Relaxed surfaces of CuSe (Cmcm)

Miller indices refer to the conventional cell with roughly a = 3.9 Å, b = 7.0 Å, c = 17.1 Å. A slab's termination, or an adsorbate's site, needn't be the most stable one. Unless it was free, the lattice is the bulk crystal's, which may come from another functional.

A (001) slab (6 Cu and 6 Se atoms), relaxed in RPBE:
12
Lattice="4.0293 0 0 2.0147 3.5772 0 0 0 29.2772" pbc="T T F"
Se 4.001 1.061 7.025
Cu 4.002 3.417 7.564
Cu 4 1.124 9.465
Se 1.985 2.336 10.326
Cu 1.984 2.362 12.713
Se 3.999 3.577 13.452
Se 1.985 0.001 15.918
Cu 4 1.216 16.657
Se 3.998 1.242 19.044
Cu 1.983 2.454 19.905
Cu 1.982 0.161 21.806
Se 1.983 2.517 22.345

A (001) slab with O added as an adsorbate (18 Cu, 1 O and 18 Se atoms), relaxed in RPBE with the first 24 atoms held:
37
Lattice="6.044 3.5772 0 -6.044 3.5772 0 0 0 29.2772" pbc="T T F"
Se -0.028 1.061 5.775
Se -2.043 4.638 5.775
Se 1.987 4.638 5.775
Cu -4.057 3.417 6.314
Cu -0.028 3.417 6.314
Cu 4.002 3.417 6.314
Cu -0.029 1.124 8.215
Cu -2.044 4.702 8.215
Cu 1.986 4.702 8.215
Se -2.044 2.336 9.076
Se 1.985 2.336 9.076
Se -0.029 5.913 9.076
Cu -2.045 2.362 11.463
Cu 1.984 2.362 11.463
Cu -0.031 5.939 11.463
Se -4.06 3.577 12.202
Se -0.03 3.577 12.202
Se 3.999 3.577 12.202
Se -4.059 3.579 14.668
Se -0.03 3.579 14.668
Se 3.999 3.579 14.668
Cu -0.03 1.216 15.407
Cu -2.044 4.793 15.407
Cu 1.985 4.793 15.407
Se 2.081 4.863 17.756
Se 0.083 1.332 17.874
Se -1.909 4.862 17.865
Cu -1.938 2.523 18.495
Cu 2.062 2.629 18.658
Cu 0.157 5.986 18.661
Cu 4.688 3.989 19.922
Cu -3.426 4.12 19.959
Cu 0.967 4.253 20.935
Se 2.844 2.811 20.997
Se 0.693 6.6 20.993
Se -2.014 2.48 21.099
O -0.584 3.306 21.621

A (001) slab with O added as an adsorbate (18 Cu, 1 O and 18 Se atoms), relaxed in RPBE with the first 24 atoms held:
37
Lattice="6.044 3.5772 0 -6.044 3.5772 0 0 0 29.2772" pbc="T T F"
Se -0.028 1.061 5.775
Se -2.043 4.638 5.775
Se 1.987 4.638 5.775
Cu -4.057 3.417 6.314
Cu -0.028 3.417 6.314
Cu 4.002 3.417 6.314
Cu -0.029 1.124 8.215
Cu -2.044 4.702 8.215
Cu 1.986 4.702 8.215
Se -2.044 2.336 9.076
Se 1.985 2.336 9.076
Se -0.029 5.913 9.076
Cu -2.045 2.362 11.463
Cu 1.984 2.362 11.463
Cu -0.031 5.939 11.463
Se -4.06 3.577 12.202
Se -0.03 3.577 12.202
Se 3.999 3.577 12.202
Se -4.059 3.579 14.668
Se -0.03 3.579 14.668
Se 3.999 3.579 14.668
Cu -0.03 1.216 15.407
Cu -2.044 4.793 15.407
Cu 1.985 4.793 15.407
Se 0.023 1.061 17.784
Se 1.9 4.666 17.796
Se -2.041 5.198 17.818
O -1.516 3.671 18.564
Cu 1.835 2.406 18.73
Cu 0.126 6.076 18.828
Cu -2.147 1.76 18.933
Cu -0.325 3.322 20.36
Cu 3.789 3.29 20.865
Se 1.701 2.122 21.124
Cu -4.207 3.291 21.051
Se -0.212 5.648 21.202
Se -2.195 2.051 21.38

A (001) slab with CO added as an adsorbate (1 C, 18 Cu, 1 O and 18 Se atoms), relaxed in RPBE with the first 24 atoms held:
38
Lattice="6.044 3.5772 0 -6.044 3.5772 0 0 0 29.2772" pbc="T T F"
Se -0.028 1.061 5.775
Se -2.043 4.638 5.775
Se 1.987 4.638 5.775
Cu -4.057 3.417 6.314
Cu -0.028 3.417 6.314
Cu 4.002 3.417 6.314
Cu -0.029 1.124 8.215
Cu -2.044 4.702 8.215
Cu 1.986 4.702 8.215
Se -2.044 2.336 9.076
Se 1.985 2.336 9.076
Se -0.029 5.913 9.076
Cu -2.045 2.362 11.463
Cu 1.984 2.362 11.463
Cu -0.031 5.939 11.463
Se -4.06 3.577 12.202
Se -0.03 3.577 12.202
Se 3.999 3.577 12.202
Se -4.059 3.579 14.668
Se -0.03 3.579 14.668
Se 3.999 3.579 14.668
Cu -0.03 1.216 15.407
Cu -2.044 4.793 15.407
Cu 1.985 4.793 15.407
Se -0.03 1.266 17.88
Se -2.065 4.8 17.868
Se 2.006 4.8 17.868
Cu -0.03 6.039 18.033
Cu 1.991 2.45 18.704
Cu -2.05 2.45 18.705
Cu -2.84 4.358 20.227
Cu 2.78 4.357 20.226
Cu -0.03 2.202 20.254
Se -2.078 2.453 21.377
Se 2.019 2.454 21.378
Se 0.658 5.626 25.143
O 4.213 3.522 25.245
C -0.824 6.503 25.204

A (001) slab with CO added as an adsorbate (1 C, 18 Cu, 1 O and 18 Se atoms), relaxed in RPBE with the first 24 atoms held:
38
Lattice="6.044 3.5772 0 -6.044 3.5772 0 0 0 29.2772" pbc="T T F"
Se -0.028 1.061 5.775
Se -2.043 4.638 5.775
Se 1.987 4.638 5.775
Cu -4.057 3.417 6.314
Cu -0.028 3.417 6.314
Cu 4.002 3.417 6.314
Cu -0.029 1.124 8.215
Cu -2.044 4.702 8.215
Cu 1.986 4.702 8.215
Se -2.044 2.336 9.076
Se 1.985 2.336 9.076
Se -0.029 5.913 9.076
Cu -2.045 2.362 11.463
Cu 1.984 2.362 11.463
Cu -0.031 5.939 11.463
Se -4.06 3.577 12.202
Se -0.03 3.577 12.202
Se 3.999 3.577 12.202
Se -4.059 3.579 14.668
Se -0.03 3.579 14.668
Se 3.999 3.579 14.668
Cu -0.03 1.216 15.407
Cu -2.044 4.793 15.407
Cu 1.985 4.793 15.407
Se -0.029 1.231 17.804
Se -2.05 4.819 17.803
Se 1.991 4.819 17.803
Cu -2.025 2.464 18.515
Cu 1.967 2.464 18.515
Cu -0.029 6.006 18.515
Se -2.004 2.518 20.968
Se 1.946 2.518 20.968
Cu -4.064 3.713 21.045
Cu 4.006 3.713 21.045
Se -0.029 6.017 20.965
Cu -0.029 3.702 21.856
C -0.026 3.735 23.721
O -0.023 3.754 24.868

A (001) slab (18 Cu and 18 Se atoms), relaxed in RPBE with the first 24 atoms held:
36
Lattice="6.044 3.5772 0 -6.044 3.5772 0 0 0 29.2772" pbc="T T F"
Se -0.028 1.061 5.775
Se -2.043 4.638 5.775
Se 1.987 4.638 5.775
Cu -4.057 3.417 6.314
Cu -0.028 3.417 6.314
Cu 4.002 3.417 6.314
Cu -0.029 1.124 8.215
Cu -2.044 4.702 8.215
Cu 1.986 4.702 8.215
Se -2.044 2.336 9.076
Se 1.985 2.336 9.076
Se -0.029 5.913 9.076
Cu -2.045 2.362 11.463
Cu 1.984 2.362 11.463
Cu -0.031 5.939 11.463
Se -4.06 3.577 12.202
Se -0.03 3.577 12.202
Se 3.999 3.577 12.202
Se -4.059 3.579 14.668
Se -0.03 3.579 14.668
Se 3.999 3.579 14.668
Cu -0.03 1.216 15.407
Cu -2.044 4.793 15.407
Cu 1.985 4.793 15.407
Se -0.029 1.244 17.796
Se -2.044 4.821 17.796
Se 1.986 4.821 17.796
Cu -2.044 2.453 18.649
Cu 1.985 2.453 18.649
Cu -0.029 6.03 18.649
Cu -4.058 3.734 20.501
Cu -0.029 3.734 20.5
Cu 4 3.734 20.501
Se -2.043 2.516 21.081
Se 1.986 2.516 21.08
Se -0.029 6.093 21.08

A (001) slab with H added as an adsorbate (18 Cu, 1 H and 18 Se atoms), relaxed in RPBE with the first 18 atoms held:
37
Lattice="6.044 3.5772 0 -6.044 3.5772 0 0 0 29.2772" pbc="T T F"
Se -0.028 1.061 5.775
Se -2.043 4.638 5.775
Se 1.987 4.638 5.775
Cu -4.057 3.417 6.314
Cu -0.028 3.417 6.314
Cu 4.002 3.417 6.314
Cu -0.029 1.124 8.215
Cu -2.044 4.702 8.215
Cu 1.986 4.702 8.215
Se -2.044 2.336 9.076
Se 1.985 2.336 9.076
Se -0.029 5.913 9.076
Cu -2.045 2.362 11.463
Cu 1.984 2.362 11.463
Cu -0.031 5.939 11.463
Se -4.06 3.577 12.202
Se -0.03 3.577 12.202
Se 3.999 3.577 12.202
Se -4.06 3.576 14.658
Se -0.03 3.576 14.657
Se 4 3.576 14.658
Cu -0.03 1.215 15.415
Cu -2.046 4.791 15.411
Cu 1.986 4.791 15.411
Se -0.03 1.27 17.825
Se -2.076 4.799 17.819
Se 2.016 4.799 17.819
Cu -0.03 6.032 17.858
Cu -2.047 2.452 18.604
Cu 1.987 2.452 18.603
Se -2.046 2.503 21.071
Se 1.985 2.503 21.071
Cu -4.03 3.742 21.355
Cu -0.031 3.692 21.351
Cu 3.969 3.742 21.355
Se -0.031 6.082 21.738
H -0.031 6.08 23.226

A (001) slab (18 Cu and 18 Se atoms), relaxed in RPBE with the first 18 atoms held:
36
Lattice="6.044 3.5772 0 -6.044 3.5772 0 0 0 29.2772" pbc="T T F"
Se -0.028 1.061 5.775
Se -2.043 4.638 5.775
Se 1.987 4.638 5.775
Cu -4.057 3.417 6.314
Cu -0.028 3.417 6.314
Cu 4.002 3.417 6.314
Cu -0.029 1.124 8.215
Cu -2.044 4.702 8.215
Cu 1.986 4.702 8.215
Se -2.044 2.336 9.076
Se 1.985 2.336 9.076
Se -0.029 5.913 9.076
Cu -2.045 2.362 11.463
Cu 1.984 2.362 11.463
Cu -0.031 5.939 11.463
Se -4.06 3.577 12.202
Se -0.03 3.577 12.202
Se 3.999 3.577 12.202
Se -4.062 3.575 14.662
Se -0.03 3.579 14.661
Se 4.002 3.575 14.663
Cu -0.029 1.218 15.414
Cu -2.048 4.789 15.413
Cu 1.988 4.789 15.413
Se -0.029 1.266 17.822
Se -2.069 4.804 17.819
Se 2.011 4.804 17.819
Cu -0.029 6.035 18.012
Cu -2.046 2.455 18.573
Cu 1.988 2.455 18.573
Se -2.046 2.496 21.026
Se 1.988 2.496 21.027
Cu -4.124 3.677 21.336
Cu 4.065 3.677 21.336
Cu -0.029 3.778 21.338
Se -0.029 6.068 21.932

A (001) slab with Cl added as an adsorbate (1 Cl, 18 Cu and 18 Se atoms), relaxed in RPBE with the first 18 atoms held:
37
Lattice="6.044 3.5772 0 -6.044 3.5772 0 0 0 29.2772" pbc="T T F"
Se -0.028 1.061 5.775
Se -2.043 4.638 5.775
Se 1.987 4.638 5.775
Cu -4.057 3.417 6.314
Cu -0.028 3.417 6.314
Cu 4.002 3.417 6.314
Cu -0.029 1.124 8.215
Cu -2.044 4.702 8.215
Cu 1.986 4.702 8.215
Se -2.044 2.336 9.076
Se 1.985 2.336 9.076
Se -0.029 5.913 9.076
Cu -2.045 2.362 11.463
Cu 1.984 2.362 11.463
Cu -0.031 5.939 11.463
Se -4.06 3.577 12.202
Se -0.03 3.577 12.202
Se 3.999 3.577 12.202
Se -4.042 3.58 14.666
Se -0.023 3.562 14.666
Se 4.021 3.564 14.665
Cu 1.997 4.787 15.3
Cu -0.019 1.199 15.402
Cu -2.026 4.794 15.402
Se 1.869 4.883 17.717
Se -0.243 1.357 17.85
Se -2.25 4.948 17.851
Cu -0.174 6.126 18.087
Cu -2.305 2.571 18.633
Cu 1.759 2.618 18.636
Cu 0.873 0.706 20.227
Cu -1.115 4.324 20.212
Cu 2.774 4.378 20.433
Se -3.145 3.124 20.909
Se 0.852 3.072 20.907
Se 4.891 3.098 20.892
Cl 4.953 3.056 23.142

A (001) slab with Cl added as an adsorbate (1 Cl, 18 Cu and 18 Se atoms), relaxed in RPBE with the first 18 atoms held:
37
Lattice="6.044 3.5772 0 -6.044 3.5772 0 0 0 29.2772" pbc="T T F"
Se -0.028 1.061 5.775
Se -2.043 4.638 5.775
Se 1.987 4.638 5.775
Cu -4.057 3.417 6.314
Cu -0.028 3.417 6.314
Cu 4.002 3.417 6.314
Cu -0.029 1.124 8.215
Cu -2.044 4.702 8.215
Cu 1.986 4.702 8.215
Se -2.044 2.336 9.076
Se 1.985 2.336 9.076
Se -0.029 5.913 9.076
Cu -2.045 2.362 11.463
Cu 1.984 2.362 11.463
Cu -0.031 5.939 11.463
Se -4.06 3.577 12.202
Se -0.03 3.577 12.202
Se 3.999 3.577 12.202
Se -4.059 3.578 14.665
Se -0.03 3.578 14.665
Se 3.999 3.577 14.664
Cu -0.03 1.215 15.391
Cu -2.045 4.794 15.393
Cu 1.984 4.792 15.39
Se -0.012 1.25 17.79
Se -2.044 4.814 17.796
Se 1.967 4.828 17.79
Cu -2.044 2.44 18.455
Cu 2.003 2.473 18.506
Cu -0.048 6.05 18.507
Se -2.044 2.48 20.887
Se 2.032 2.537 20.947
Se -0.077 6.114 20.948
Cu -4.059 3.731 21.111
Cu -0.029 3.73 21.11
Cu 4 3.731 21.826
Cl 3.994 4.068 23.955
